Relaxed surfaces of AlTi3N2 (P63/mmc)

Miller indices refer to the conventional cell with roughly a = 3.0 Å, c = 18.4 Å. A slab's termination, or an adsorbate's site, needn't be the most stable one. Unless it was free, the lattice is the bulk crystal's, which may come from another functional.

A (0001) slab (2 Al, 4 N and 6 Ti atoms), relaxed in RPBE with the first 6 atoms held:
12
Lattice="3.0184 0 0 -1.5092 2.614 0 0 0 31.0637" pbc="T T F"
Al 0 0 6.103
Ti 1.509 0.871 8.334
N 0 1.743 9.498
Ti 0 0 10.755
N 1.509 0.871 12.014
Ti 0 1.743 13.154
Al 0 0 15.414
Ti 0 1.743 17.677
N 1.509 0.871 18.797
Ti 0 0 20.065
N 0 1.743 21.346
Ti 1.509 0.871 22.421

A (0001) slab with O added as an adsorbate (8 Al, 16 N, 1 O and 24 Ti atoms), relaxed in RPBE with the first 24 atoms held:
49
Lattice="6.0368 0 0 -3.0184 5.228 0 0 0 31.0637" pbc="T T F"
Al 0 0 6.103
Al 3.018 0 6.103
Al -1.509 2.614 6.103
Al 1.509 2.614 6.103
Ti 1.509 0.871 8.334
Ti 4.528 0.871 8.334
Ti 0 3.485 8.334
Ti 3.018 3.485 8.334
N 0 1.743 9.498
N 3.018 1.743 9.498
N -1.509 4.357 9.498
N 1.509 4.357 9.498
Ti 0 0 10.755
Ti 3.018 0 10.755
Ti -1.509 2.614 10.755
Ti 1.509 2.614 10.755
N 1.509 0.871 12.014
N 4.528 0.871 12.014
N 0 3.485 12.014
N 3.018 3.485 12.014
Ti 0 1.743 13.154
Ti 3.018 1.743 13.154
Ti -1.509 4.357 13.154
Ti 1.509 4.357 13.154
Al 0 0.001 15.412
Al 3.018 0 15.413
Al -1.509 2.614 15.412
Al 1.509 2.614 15.412
Ti 0 1.743 17.675
Ti 3.018 1.744 17.675
Ti -1.511 4.356 17.675
Ti 1.511 4.356 17.675
N 1.512 0.87 18.812
N 4.525 0.87 18.812
N 0 3.488 18.812
N 3.018 3.485 18.817
Ti 0 0.02 20.045
Ti -1.492 2.604 20.045
Ti 1.492 2.604 20.045
Ti 3.018 0 20.115
N 0 1.743 21.348
N 3.018 1.74 21.322
N -1.507 4.358 21.322
N 1.507 4.358 21.322
Ti 3.018 3.485 22.341
Ti 1.536 0.856 22.55
Ti 4.501 0.856 22.55
Ti 0 3.517 22.55
O 3.018 0 23.577

A (0001) slab with O added as an adsorbate (8 Al, 16 N, 1 O and 24 Ti atoms), relaxed in RPBE with the first 24 atoms held:
49
Lattice="6.0368 0 0 -3.0184 5.228 0 0 0 31.0637" pbc="T T F"
Al 0 0 6.103
Al 3.018 0 6.103
Al -1.509 2.614 6.103
Al 1.509 2.614 6.103
Ti 1.509 0.871 8.334
Ti 4.528 0.871 8.334
Ti 0 3.485 8.334
Ti 3.018 3.485 8.334
N 0 1.743 9.498
N 3.018 1.743 9.498
N -1.509 4.357 9.498
N 1.509 4.357 9.498
Ti 0 0 10.755
Ti 3.018 0 10.755
Ti -1.509 2.614 10.755
Ti 1.509 2.614 10.755
N 1.509 0.871 12.014
N 4.528 0.871 12.014
N 0 3.485 12.014
N 3.018 3.485 12.014
Ti 0 1.743 13.154
Ti 3.018 1.743 13.154
Ti -1.509 4.357 13.154
Ti 1.509 4.357 13.154
Al 3.018 0 15.412
Al -1.51 2.614 15.415
Al 1.51 2.614 15.415
Al -3.018 5.227 15.415
Ti 0 1.743 17.674
Ti 3.018 1.739 17.673
Ti -1.506 4.359 17.673
Ti 1.506 4.359 17.673
N 1.516 0.867 18.82
N 4.521 0.867 18.82
N 0 3.493 18.82
N 3.018 3.485 18.806
Ti 1.512 2.616 20.046
Ti 4.525 2.616 20.046
Ti 3.018 5.225 20.046
Ti 3.018 0 20.16
N 0 1.743 21.216
N 3.018 1.736 21.358
N -1.504 4.36 21.358
N 1.504 4.36 21.358
Ti 3.018 3.485 22.351
Ti 1.423 0.921 22.558
Ti 4.613 0.921 22.558
Ti 0 3.386 22.558
O 0 1.743 23.692
